Relaxed structures from a DFT study of N on O's site in a stack of monoclinic HfO2(010) between TiN(001) electrodes

They can include metastable forms and reference structures, such as a clean host or a free molecule. Learned potentials proposed many of the starting structures, and made any amorphous part.

A periodic cell (Hf56N61O111Ti60), relaxed in r2SCAN:
288
Lattice="10.59 0 0 3.6134 10.0883 0 0.1023 0.1834 29.9502" pbc="T T T"
Ti 3.248 1.359 0.03
N 10.02 4.453 -0.001
Ti 7.983 4.874 0.029
N 5.915 5.279 0.022
Ti 3.85 5.779 0.001
N 12.375 6.129 0.027
Ti 10.352 6.552 -0.002
Ti 6.236 7.383 0.027
Ti 8.606 9.073 0.012
N 6.533 9.452 0.02
N 9.369 0.218 0.068
Ti 7.333 0.634 0.057
N 5.265 1.063 0.068
Ti 9.657 2.335 0.076
Ti 5.662 3.148 0.06
Ti 12.026 4.088 0.069
N 10.666 8.639 0.074
Ti 4.431 9.813 0.073
Ti 12.652 8.223 0.168
N 7.329 0.65 2.143
N 3.218 1.477 2.092
Ti 1.162 1.895 2.099
N 9.698 2.339 2.122
Ti 7.648 2.761 2.13
N 5.591 3.169 2.109
Ti 3.534 3.599 2.072
N 1.476 4.002 2.115
Ti 10.019 4.449 2.116
N 7.959 4.857 2.104
Ti 5.904 5.278 2.112
N 3.848 5.688 2.099
Ti 12.374 6.093 2.145
N 10.323 6.536 2.127
Ti 8.268 6.956 2.123
N 6.221 7.362 2.106
Ti 4.175 7.773 2.096
N 12.689 8.211 2.136
N 8.574 9.05 2.13
Ti 6.533 9.457 2.129
N 4.463 9.882 2.125
Ti 9.381 0.248 2.157
Ti 5.267 1.053 2.157
Ti 10.61 8.63 2.177
N 9.377 0.223 4.245
N 5.268 1.064 4.246
Ti 3.211 1.483 4.22
N 1.159 1.898 4.208
Ti 9.691 2.329 4.226
N 7.636 2.75 4.237
Ti 5.58 3.175 4.2
N 3.529 3.578 4.217
Ti 1.472 4.006 4.22
N 10.005 4.429 4.244
Ti 7.953 4.848 4.244
N 5.897 5.261 4.228
Ti 3.845 5.675 4.242
N 8.263 6.948 4.244
Ti 6.205 7.359 4.245
N 4.153 7.779 4.221
N 6.516 9.463 4.245
Ti 4.46 9.876 4.227
Ti 7.327 0.651 4.266
N 12.376 6.103 4.251
Ti 10.316 6.524 4.28
Ti 12.686 8.206 4.255
N 10.627 8.635 4.268
Ti 8.573 9.04 4.263
Ti 9.382 0.223 6.344
Ti 5.262 1.08 6.331
N 3.207 1.472 6.338
Ti 1.163 1.902 6.302
N 9.682 2.32 6.33
Ti 7.608 2.751 6.338
Ti 3.526 3.552 6.342
N 1.471 3.992 6.339
Ti 5.886 5.244 6.345
N 3.837 5.666 6.339
N 6.204 7.35 6.349
Ti 4.153 7.767 6.34
N 12.683 8.206 6.339
N 4.456 9.877 6.339
N 7.321 0.649 6.38
N 5.571 3.161 6.38
Ti 10.002 4.416 6.383
N 7.941 4.843 6.358
Ti 12.371 6.094 6.371
N 10.315 6.526 6.359
Ti 8.263 6.943 6.369
Ti 10.613 8.638 6.377
N 8.569 9.053 6.368
Ti 6.514 9.459 6.372
Ti 3.19 1.49 8.415
N 1.147 1.89 8.381
Ti 9.703 2.249 8.382
N 7.604 2.754 8.44
Ti 1.485 3.913 8.393
Ti 7.869 4.801 8.417
Ti 3.887 5.633 8.39
Ti 10.293 6.549 8.385
Ti 6.178 7.323 8.416
N 4.148 7.758 8.418
Ti 12.734 8.262 8.382
Ti 8.571 9.1 8.414
Ti 4.429 9.892 8.398
N 9.385 0.221 8.519
Ti 7.298 0.728 8.465
N 5.258 1.072 8.454
N 3.495 3.539 8.475
N 9.989 4.402 8.539
N 5.886 5.245 8.527
N 12.385 6.107 8.53
N 8.284 6.942 8.537
Ti 5.547 3.131 8.617
N 10.606 8.64 8.586
N 6.494 9.446 8.563
O 9.719 2.273 10.449
O 7.527 0.614 10.522
O 3.068 1.373 10.504
O 3.793 5.421 10.504
O 10.372 6.438 10.543
O 6.375 7.302 10.512
O 12.578 8.254 10.465
O 8.529 8.983 10.525
O 5.291 3.367 10.603
O 12.033 4.141 10.564
O 7.958 4.997 10.568
O 4.395 9.808 10.581
Hf 9.914 4.182 10.701
Hf 12.582 6.217 10.69
Hf 6.341 9.491 10.758
Hf 8.338 6.974 11.04
Hf 10.63 8.878 10.971
Hf 9.521 0.347 11.111
Hf 3.333 3.155 11.309
Hf 5.739 5.277 11.381
O 4.77 6.816 12.464
O 9.637 7.821 12.521
N 11.942 9.261 12.733
O 10.001 1.333 12.845
O 9.717 4.244 12.787
O 4.333 4.364 12.804
O 12.361 6.218 12.799
O 7.379 6.408 12.802
O 6.574 9.17 12.814
O 4.166 1.755 12.893
O 6.869 3.958 12.861
O 2.008 3.384 12.993
Hf 11.123 7.538 13.818
Hf 10.89 2.918 13.881
Hf 5.466 2.98 13.894
Hf 5.894 7.411 13.867
Hf 8.206 4.961 14.129
Hf 2.91 5.114 14.16
Hf 3.856 0.244 14.29
Hf 9.19 0.15 14.371
O 9.847 6.2 14.842
O 5.634 1.197 14.852
O 4.539 6.197 15.003
O 10.827 1.318 15.136
O 6.006 8.902 15.346
O 4.186 3.736 15.386
O 9.475 3.735 15.357
O 6.845 3.86 15.394
O 1.527 3.961 15.37
O 7.14 6.398 15.418
O 12.434 6.472 15.434
O 3.323 8.939 15.447
O 11.313 8.863 15.384
O 8.568 8.988 15.43
O 8.124 1.27 15.643
O 2.863 1.288 15.657
Hf 1.169 0.113 16.427
Hf 6.442 0.116 16.38
Hf 5.566 5.196 16.439
Hf 10.822 5.246 16.376
Hf 7.397 8.016 16.843
Hf 2.882 2.942 16.893
Hf 8.186 2.914 16.864
Hf 12.694 8.008 16.87
O 6.467 1.856 17.521
O 5.686 6.909 17.535
O 10.961 6.921 17.524
O 1.236 1.856 17.591
O 4.323 4.306 17.9
O 9.615 4.311 17.862
O 8.825 9.347 17.931
O 3.53 9.351 17.944
O 6.972 4.318 17.978
O 1.67 4.351 17.96
O 6.191 9.356 17.956
O 11.468 9.363 17.971
O 8.329 6.862 18.24
O 3.845 1.862 18.326
O 9.12 1.857 18.322
O 3.022 6.866 18.266
Hf 5.566 2.915 19.015
Hf 10.847 2.938 18.993
Hf 4.733 7.949 19.011
Hf 10.021 7.959 19.003
Hf 3.82 0.134 19.447
Hf 8.257 5.16 19.443
Hf 9.101 0.144 19.46
Hf 2.964 5.175 19.452
O 5.542 1.199 20.144
O 10.814 1.21 20.11
O 4.683 6.227 20.114
O 9.976 6.233 20.118
O 1.544 3.788 20.464
O 6.843 3.768 20.488
O 9.472 3.776 20.544
O 5.98 8.848 20.456
O 11.276 8.834 20.492
O 4.192 3.791 20.574
O 3.336 8.831 20.557
O 8.638 8.828 20.566
O 2.895 1.183 20.918
O 7.298 6.244 20.859
O 12.637 6.251 20.911
O 8.175 1.181 20.961
Hf 6.443 0.142 21.626
Hf 1.135 0.183 21.584
Hf 5.62 5.164 21.599
Hf 10.908 5.168 21.576
Hf 2.91 2.88 22.048
Hf 7.326 7.943 21.997
Hf 12.645 7.971 22.025
Hf 8.234 2.886 22.103
O 1.17 1.894 22.691
O 5.595 6.904 22.707
O 10.947 6.859 22.746
O 6.478 1.817 22.834
O 9.617 4.365 23.024
O 1.754 4.292 23.094
O 4.328 4.304 23.113
O 6.948 4.274 23.1
O 11.421 9.33 23.121
O 3.46 9.424 23.052
O 6.135 9.361 23.072
O 8.742 9.365 23.104
O 8.265 6.87 23.419
O 9.274 1.853 23.542
O 3.742 1.852 23.61
O 2.966 6.977 23.57
Hf 10.883 3.067 24.208
Hf 9.946 7.916 24.17
Hf 4.713 8.126 24.157
Hf 5.468 2.911 24.27
Hf 3.006 5.235 24.552
Hf 8.164 5.168 24.599
Hf 7.343 10.089 24.637
Hf 12.621 10.133 24.656
O 5.197 1.26 25.535
O 11.86 4.81 25.467
O 4.709 6.568 25.526
O 0.869 1.838 25.638
O 9.362 3.792 25.624
O 6.787 3.922 25.605
O 9.611 6.361 25.582
O 8.551 8.722 25.597
O 11.149 8.893 25.569
O 5.858 9.076 25.616
O 4.134 3.974 25.726
O 3.29 8.872 25.684
O 7.964 1.359 25.771
Hf 9.989 10.146 26.63
Hf 6 5.426 26.91
Hf 10.507 4.864 27.043
Hf 7.885 2.863 27.224
Hf 8.463 7.268 27.236
Hf 4.532 8.121 27.22
Hf 1.124 1.815 27.627
O 8.093 5.062 27.733
O 3.149 1.802 27.795
Hf 3.687 3.729 27.772
O 4.086 5.912 27.846
O 6.401 7.353 27.753
O 9.844 2.795 27.887
O 5.803 3.506 27.889
O 1.609 4.022 27.885
O 10.35 6.646 27.935
O 4.461 9.977 27.94
O 8.878 9.153 27.986
O 7.308 1.075 28.063
N 4.237 7.976 29.762
N 1.245 2.047 29.894
N 7.765 2.96 29.903
N 3.648 3.772 29.89
N 8.376 7.14 29.877

A periodic cell (Hf56N61O111Ti60), relaxed in r2SCAN:
288
Lattice="10.59 0 0 3.6134 10.0883 0 0.1023 0.1834 29.9502" pbc="T T T"
Ti 7.343 0.641 0.048
Ti 3.258 1.367 0.024
N 10.029 4.457 0.007
Ti 7.993 4.878 0.022
N 5.925 5.285 0.032
N 12.386 6.136 0.029
Ti 6.249 7.386 0.028
Ti 8.614 9.078 0
N 6.543 9.46 0.022
N 9.379 0.224 0.067
N 5.272 1.07 0.07
Ti 9.666 2.345 0.073
Ti 5.67 3.16 0.056
Ti 12.037 4.091 0.067
N 10.676 8.646 0.067
Ti 4.439 9.818 0.07
Ti 12.661 8.23 0.169
N 7.334 0.661 2.132
N 3.225 1.488 2.091
Ti 1.171 1.907 2.099
N 9.705 2.348 2.12
Ti 7.654 2.774 2.133
N 5.597 3.179 2.112
Ti 3.542 3.61 2.076
N 1.484 4.01 2.117
Ti 10.025 4.456 2.12
N 7.965 4.867 2.108
Ti 5.911 5.286 2.116
N 3.856 5.696 2.102
Ti 12.383 6.096 2.146
N 10.331 6.543 2.123
Ti 8.272 6.96 2.119
N 6.229 7.37 2.109
Ti 4.186 7.779 2.107
N 12.697 8.218 2.13
N 8.58 9.059 2.124
Ti 6.542 9.464 2.132
N 4.471 9.891 2.121
Ti 9.388 0.26 2.157
Ti 5.272 1.067 2.155
Ti 10.613 8.638 2.174
N 9.382 0.234 4.234
Ti 7.328 0.665 4.246
N 5.272 1.077 4.243
Ti 3.217 1.497 4.226
N 1.162 1.911 4.208
Ti 9.696 2.34 4.22
N 7.64 2.761 4.24
Ti 5.582 3.188 4.21
N 3.533 3.591 4.225
Ti 1.479 4.018 4.226
N 10.01 4.439 4.247
N 5.902 5.273 4.242
N 12.382 6.114 4.249
N 8.269 6.958 4.246
Ti 6.213 7.368 4.244
N 4.158 7.79 4.225
Ti 12.692 8.212 4.233
N 10.633 8.643 4.246
N 6.521 9.474 4.243
Ti 4.465 9.888 4.222
Ti 7.956 4.862 4.253
Ti 3.85 5.685 4.254
Ti 10.321 6.531 4.267
Ti 8.578 9.052 4.256
Ti 9.382 0.236 6.313
Ti 5.268 1.095 6.329
N 3.21 1.488 6.341
Ti 1.162 1.915 6.302
N 9.68 2.33 6.339
Ti 7.611 2.769 6.343
N 1.472 4.01 6.347
Ti 4.159 7.782 6.34
N 12.688 8.215 6.346
Ti 10.624 8.645 6.328
N 4.456 9.891 6.329
N 7.322 0.661 6.365
N 5.57 3.178 6.389
Ti 3.525 3.57 6.358
Ti 9.998 4.415 6.381
N 7.943 4.854 6.371
Ti 5.89 5.26 6.368
N 3.839 5.681 6.368
Ti 12.376 6.113 6.362
N 10.321 6.533 6.36
Ti 8.268 6.952 6.383
N 6.207 7.365 6.362
N 8.572 9.067 6.358
Ti 6.508 9.473 6.363
Ti 3.191 1.49 8.419
N 1.144 1.906 8.372
Ti 9.696 2.247 8.425
N 7.602 2.765 8.425
Ti 1.461 3.958 8.405
Ti 7.89 4.819 8.436
Ti 3.844 5.677 8.445
Ti 10.354 6.576 8.39
Ti 6.183 7.356 8.434
N 4.157 7.777 8.404
Ti 12.687 8.279 8.44
N 10.621 8.647 8.418
Ti 8.617 9.112 8.39
Ti 4.403 9.914 8.398
N 9.37 0.225 8.456
Ti 7.318 0.684 8.485
N 5.269 1.08 8.453
N 3.482 3.553 8.5
N 9.979 4.401 8.543
N 12.379 6.136 8.528
N 8.309 6.976 8.537
N 6.489 9.465 8.539
Ti 5.549 3.135 8.638
N 5.881 5.271 8.569
O 9.729 2.21 10.441
O 7.504 0.66 10.464
O 3.154 1.367 10.477
O 12.002 4.189 10.534
O 3.738 5.468 10.54
O 6.438 7.352 10.523
O 12.689 8.277 10.468
O 4.337 9.925 10.461
O 5.292 3.326 10.573
O 7.946 5.047 10.585
O 10.385 6.356 10.591
O 8.483 9.126 10.559
Hf 9.893 4.128 10.78
Hf 6.22 9.529 10.777
Hf 12.495 6.359 10.882
Hf 8.472 7.074 10.869
Hf 9.388 0.165 11.226
Hf 3.181 3.235 11.206
Hf 5.757 5.257 11.281
Hf 6.041 0.203 11.747
O 5.189 6.657 12.564
O 4.79 1.473 12.73
O 1.871 2.699 12.702
O 4.156 4.148 12.82
O 9.78 4.18 12.794
O 12.544 6.111 12.847
O 6.264 9.386 12.815
N 11.181 9.422 12.818
O 9.441 1.42 12.907
O 6.783 4.307 12.904
O 8.59 6.735 12.863
O 3.367 9.053 12.878
Hf 10.851 2.705 13.81
Hf 4.82 8.063 13.805
Hf 5.511 3.033 13.934
Hf 10.005 8.043 13.886
Hf 8.343 5.069 14.163
Hf 2.934 5.165 14.283
Hf 12.725 9.99 14.286
Hf 7.532 10.164 14.267
O 10.843 1.067 14.986
O 9.958 6.203 14.952
O 4.528 6.256 15
O 5.527 1.251 15.072
O 1.56 3.822 15.216
O 6.083 8.834 15.329
O 8.688 8.801 15.349
O 4.247 3.749 15.399
O 9.512 3.708 15.354
O 6.883 3.765 15.365
O 11.311 8.758 15.417
O 3.41 8.728 15.476
O 2.906 1.22 15.649
O 7.315 6.246 15.607
O 8.209 1.166 15.723
O 12.615 6.226 15.776
Hf 6.515 0.152 16.441
Hf 5.632 5.209 16.384
Hf 10.908 5.166 16.372
Hf 4.818 10.166 16.436
Hf 2.927 2.882 16.848
Hf 8.232 2.891 16.837
Hf 7.397 7.905 16.841
Hf 12.679 7.918 16.9
O 1.22 1.831 17.517
O 5.672 6.893 17.526
O 6.543 1.827 17.598
O 10.939 6.858 17.569
O 1.715 4.268 17.948
O 4.36 4.291 17.893
O 9.648 4.277 17.884
O 3.531 9.334 17.944
O 8.821 9.313 17.883
O 6.998 4.3 17.969
O 6.194 9.317 17.961
O 11.464 9.321 18.017
O 3.862 1.836 18.316
O 9.151 1.835 18.341
O 8.302 6.86 18.328
O 3.009 6.874 18.374
Hf 5.589 2.916 19.003
Hf 10.875 2.901 18.981
Hf 4.739 7.932 19.018
Hf 10.027 7.927 19.006
Hf 2.998 5.132 19.435
Hf 8.285 5.116 19.438
Hf 7.454 10.192 19.424
Hf 12.736 10.206 19.446
O 5.556 1.177 20.14
O 10.858 1.173 20.095
O 4.729 6.19 20.106
O 10.001 6.202 20.136
O 6.871 3.738 20.491
O 1.571 3.758 20.464
O 6.001 8.816 20.466
O 11.29 8.796 20.517
O 9.507 3.735 20.56
O 4.221 3.759 20.582
O 3.359 8.809 20.569
O 8.652 8.812 20.566
O 2.917 1.152 20.914
O 7.336 6.198 20.892
O 12.679 6.2 20.943
O 8.201 1.149 20.971
Hf 1.156 0.155 21.574
Hf 5.643 5.141 21.591
Hf 10.933 5.141 21.569
Hf 10.071 10.212 21.608
Hf 2.93 2.852 22.03
Hf 7.346 7.916 21.982
Hf 12.656 7.941 22.01
Hf 8.255 2.86 22.091
O 1.187 1.867 22.69
O 5.608 6.881 22.707
O 6.497 1.792 22.837
O 10.966 6.826 22.759
O 9.634 4.346 23.037
O 6.968 4.243 23.106
O 1.776 4.255 23.103
O 4.348 4.282 23.115
O 6.154 9.336 23.074
O 8.761 9.346 23.104
O 11.433 9.301 23.13
O 3.475 9.405 23.055
O 8.277 6.86 23.434
O 9.296 1.831 23.549
O 3.764 1.831 23.607
O 2.983 6.964 23.584
Hf 4.731 8.104 24.137
Hf 10.902 3.039 24.193
Hf 9.968 7.901 24.16
Hf 5.491 2.891 24.255
Hf 3.017 5.213 24.532
Hf 8.187 5.145 24.579
Hf 7.366 10.071 24.62
Hf 12.63 10.108 24.639
O 5.21 1.247 25.537
O 11.879 4.808 25.469
O 4.744 6.564 25.531
O 0.916 1.844 25.646
O 9.375 3.773 25.631
O 6.801 3.918 25.607
O 9.626 6.343 25.587
O 8.57 8.71 25.601
O 11.163 8.875 25.578
O 5.872 9.062 25.619
O 4.147 3.972 25.733
O 3.306 8.863 25.683
O 7.976 1.343 25.768
Hf 10.006 10.137 26.623
Hf 6.015 5.424 26.905
Hf 10.524 4.866 27.021
Hf 7.903 2.858 27.203
Hf 8.478 7.263 27.222
Hf 4.569 8.14 27.179
Hf 1.138 1.821 27.623
O 8.104 5.057 27.743
O 3.164 1.812 27.82
Hf 3.7 3.741 27.761
O 6.422 7.35 27.761
O 9.857 2.788 27.894
O 5.814 3.509 27.899
O 1.62 4.025 27.893
O 4.101 5.918 27.858
O 10.361 6.642 27.94
O 4.474 9.981 27.945
O 8.887 9.152 27.99
O 7.313 1.08 28.064
N 4.248 7.983 29.786
N 1.254 2.053 29.902
N 7.773 2.965 29.913
N 3.658 3.783 29.894
Ti 3.961 5.973 29.943
Ti 10.461 6.74 29.941
N 8.386 7.144 29.884

A periodic cell (Hf56N60O112Ti60), relaxed in r2SCAN:
288
Lattice="10.59 0 0 3.6134 10.0883 0 0.1023 0.1834 29.9502" pbc="T T T"
Ti 3.245 1.359 0.034
N 10.017 4.454 -0.002
Ti 7.98 4.875 0.034
N 5.911 5.279 0.021
Ti 3.844 5.779 0.005
N 12.371 6.13 0.028
Ti 10.35 6.554 0.003
Ti 6.231 7.383 0.029
Ti 8.602 9.074 0.017
N 6.53 9.452 0.021
N 9.366 0.219 0.07
Ti 7.328 0.637 0.062
N 5.262 1.063 0.069
Ti 9.654 2.334 0.079
Ti 5.66 3.148 0.063
Ti 12.022 4.089 0.071
N 10.662 8.64 0.077
Ti 4.428 9.814 0.074
Ti 12.648 8.225 0.169
N 7.325 0.651 2.149
N 3.214 1.478 2.094
Ti 1.158 1.895 2.1
N 9.693 2.34 2.124
Ti 7.643 2.762 2.13
N 5.587 3.17 2.113
Ti 3.53 3.599 2.072
N 1.472 4.004 2.116
Ti 10.015 4.45 2.116
N 7.954 4.858 2.106
Ti 5.9 5.279 2.113
N 3.844 5.689 2.101
Ti 12.369 6.095 2.144
N 10.319 6.537 2.129
Ti 8.264 6.958 2.123
N 6.217 7.364 2.108
Ti 4.17 7.774 2.094
N 12.684 8.213 2.14
N 8.57 9.051 2.132
Ti 6.529 9.458 2.128
N 4.459 9.883 2.127
Ti 9.376 0.249 2.158
Ti 5.264 1.054 2.159
Ti 10.607 8.632 2.177
N 5.263 1.067 4.247
Ti 3.206 1.485 4.218
N 1.154 1.9 4.208
Ti 9.687 2.33 4.227
N 7.631 2.753 4.238
Ti 5.576 3.178 4.205
N 3.524 3.58 4.218
Ti 1.468 4.008 4.219
N 10.001 4.43 4.244
Ti 7.948 4.851 4.243
N 5.892 5.263 4.229
Ti 3.841 5.678 4.242
N 8.258 6.95 4.245
Ti 6.2 7.361 4.247
N 4.148 7.781 4.222
N 6.511 9.465 4.245
Ti 4.453 9.878 4.229
N 9.373 0.225 4.251
Ti 7.324 0.652 4.274
N 12.372 6.105 4.253
Ti 10.31 6.527 4.282
Ti 12.681 8.209 4.261
N 10.622 8.637 4.276
Ti 8.569 9.04 4.266
Ti 5.257 1.081 6.332
N 3.2 1.476 6.335
Ti 1.158 1.905 6.299
N 9.678 2.321 6.326
Ti 7.605 2.754 6.342
Ti 3.519 3.557 6.343
N 1.466 3.995 6.336
Ti 5.878 5.248 6.347
N 3.832 5.669 6.339
N 6.198 7.352 6.349
Ti 4.145 7.767 6.344
N 12.678 8.209 6.346
N 4.451 9.88 6.337
Ti 9.375 0.221 6.359
N 7.315 0.651 6.383
N 5.566 3.164 6.381
Ti 9.999 4.422 6.384
N 7.934 4.847 6.356
Ti 12.366 6.099 6.378
N 10.31 6.528 6.357
Ti 8.259 6.945 6.372
Ti 10.608 8.636 6.394
N 8.563 9.055 6.362
Ti 6.509 9.461 6.374
Ti 7.292 0.759 8.445
Ti 3.184 1.492 8.41
N 1.145 1.892 8.378
Ti 9.702 2.258 8.372
Ti 1.482 3.912 8.389
Ti 7.859 4.797 8.413
Ti 3.883 5.638 8.388
Ti 10.279 6.526 8.381
Ti 6.17 7.322 8.412
N 4.143 7.761 8.428
Ti 12.747 8.262 8.386
Ti 8.543 9.117 8.399
Ti 4.431 9.896 8.39
N 5.251 1.075 8.458
N 7.602 2.759 8.452
N 3.488 3.543 8.482
N 9.984 4.404 8.535
N 5.878 5.248 8.54
N 12.378 6.114 8.536
N 8.279 6.943 8.544
N 9.379 0.225 8.553
Ti 5.539 3.134 8.589
N 10.596 8.647 8.619
N 6.486 9.448 8.561
O 3.062 1.374 10.507
O 9.744 2.274 10.45
O 3.785 5.422 10.51
O 6.376 7.296 10.52
O 12.568 8.269 10.517
O 8.503 8.988 10.515
O 7.52 0.625 10.596
O 5.287 3.362 10.607
O 12.03 4.142 10.566
O 7.946 4.998 10.576
O 10.362 6.404 10.551
O 4.398 9.803 10.592
Hf 9.911 4.195 10.682
Hf 12.571 6.215 10.668
Hf 6.348 9.492 10.747
Hf 10.591 8.884 10.816
Hf 8.336 6.972 11.029
Hf 9.542 0.371 11.056
Hf 3.331 3.163 11.287
Hf 5.735 5.268 11.345
O 4.801 6.798 12.473
O 9.718 7.894 12.476
O 9.967 1.321 12.843
O 9.715 4.234 12.788
O 4.327 4.358 12.798
O 12.372 6.243 12.81
O 7.451 6.44 12.825
O 6.582 9.169 12.818
O 12.031 9.264 12.783
O 4.161 1.752 12.898
O 6.859 3.984 12.86
O 2.004 3.388 12.986
Hf 11.102 7.487 13.832
Hf 10.895 2.918 13.866
Hf 5.463 2.979 13.886
Hf 5.925 7.404 13.866
Hf 8.205 4.946 14.118
Hf 2.925 5.112 14.153
Hf 3.869 0.24 14.283
Hf 9.224 0.163 14.403
O 5.669 1.181 14.823
O 9.871 6.2 14.816
O 4.552 6.193 15.003
O 10.845 1.306 15.123
O 6.017 8.893 15.35
O 11.329 8.875 15.329
O 4.194 3.729 15.382
O 9.487 3.742 15.362
O 6.851 3.846 15.39
O 1.536 3.955 15.361
O 7.158 6.384 15.428
O 12.442 6.464 15.442
O 3.337 8.935 15.45
O 8.582 8.979 15.429
O 2.882 1.279 15.662
O 8.152 1.266 15.655
Hf 1.19 0.106 16.437
Hf 6.449 0.112 16.377
Hf 5.574 5.193 16.439
Hf 10.839 5.226 16.389
Hf 7.403 8.013 16.846
Hf 2.889 2.939 16.89
Hf 8.189 2.922 16.87
Hf 12.7 7.997 16.872
O 6.464 1.855 17.508
O 5.688 6.908 17.534
O 10.953 6.926 17.505
O 1.237 1.858 17.583
O 4.325 4.304 17.896
O 9.619 4.31 17.863
O 1.668 4.356 17.948
O 3.537 9.347 17.941
O 8.83 9.347 17.926
O 6.976 4.315 17.978
O 6.196 9.356 17.956
O 11.474 9.36 17.951
O 8.329 6.861 18.245
O 3.844 1.862 18.329
O 9.118 1.857 18.324
O 3.019 6.865 18.266
Hf 5.568 2.913 19.017
Hf 10.847 2.933 18.998
Hf 4.736 7.946 19.017
Hf 10.021 7.957 19.005
Hf 3.824 0.134 19.452
Hf 9.103 0.141 19.46
Hf 2.967 5.172 19.456
Hf 8.258 5.159 19.451
O 5.548 1.195 20.139
O 10.818 1.203 20.104
O 4.685 6.223 20.111
O 9.983 6.229 20.113
O 1.548 3.786 20.456
O 6.844 3.768 20.486
O 9.476 3.772 20.542
O 5.984 8.846 20.455
O 11.279 8.834 20.481
O 4.195 3.787 20.572
O 3.338 8.828 20.555
O 8.642 8.825 20.563
O 2.899 1.181 20.919
O 7.3 6.243 20.861
O 12.642 6.248 20.91
O 8.181 1.178 20.96
Hf 6.448 0.14 21.63
Hf 1.138 0.18 21.59
Hf 5.623 5.162 21.606
Hf 10.911 5.165 21.579
Hf 7.328 7.942 22.003
Hf 12.648 7.969 22.029
Hf 2.912 2.878 22.054
Hf 8.236 2.882 22.109
O 1.169 1.895 22.687
O 5.595 6.904 22.707
O 10.946 6.86 22.739
O 6.479 1.816 22.832
O 9.617 4.363 23.02
O 1.755 4.293 23.09
O 4.327 4.303 23.113
O 6.949 4.273 23.101
O 11.424 9.329 23.117
O 3.461 9.422 23.052
O 6.135 9.36 23.072
O 8.743 9.362 23.101
O 8.265 6.867 23.419
O 9.274 1.851 23.543
O 3.742 1.85 23.61
O 2.965 6.975 23.569
Hf 10.882 3.069 24.215
Hf 9.945 7.913 24.173
Hf 4.713 8.126 24.167
Hf 5.466 2.91 24.277
Hf 3.006 5.233 24.559
Hf 8.161 5.168 24.606
Hf 7.342 10.087 24.642
Hf 12.623 10.133 24.663
O 5.198 1.257 25.535
O 11.857 4.804 25.464
O 4.703 6.563 25.527
O 0.859 1.831 25.637
O 9.362 3.793 25.621
O 6.785 3.919 25.607
O 9.61 6.361 25.581
O 8.551 8.721 25.594
O 11.149 8.892 25.567
O 5.859 9.077 25.615
O 4.129 3.966 25.722
O 3.291 8.869 25.685
O 7.966 1.357 25.774
Hf 9.99 10.145 26.632
Hf 6 5.425 26.919
Hf 10.502 4.861 27.05
Hf 7.881 2.861 27.233
Hf 8.463 7.27 27.243
Hf 4.522 8.112 27.241
Hf 1.122 1.813 27.631
O 8.092 5.061 27.731
O 3.145 1.802 27.791
Hf 3.684 3.728 27.78
O 4.083 5.91 27.845
O 6.397 7.354 27.752
O 9.842 2.797 27.885
O 5.801 3.505 27.889
O 1.606 4.023 27.883
O 10.348 6.647 27.935
O 4.457 9.976 27.939
O 8.876 9.154 27.985
O 7.304 1.073 28.064
N 4.233 7.976 29.753
N 1.241 2.047 29.892
N 7.762 2.961 29.9
N 3.643 3.772 29.891
N 8.372 7.142 29.876
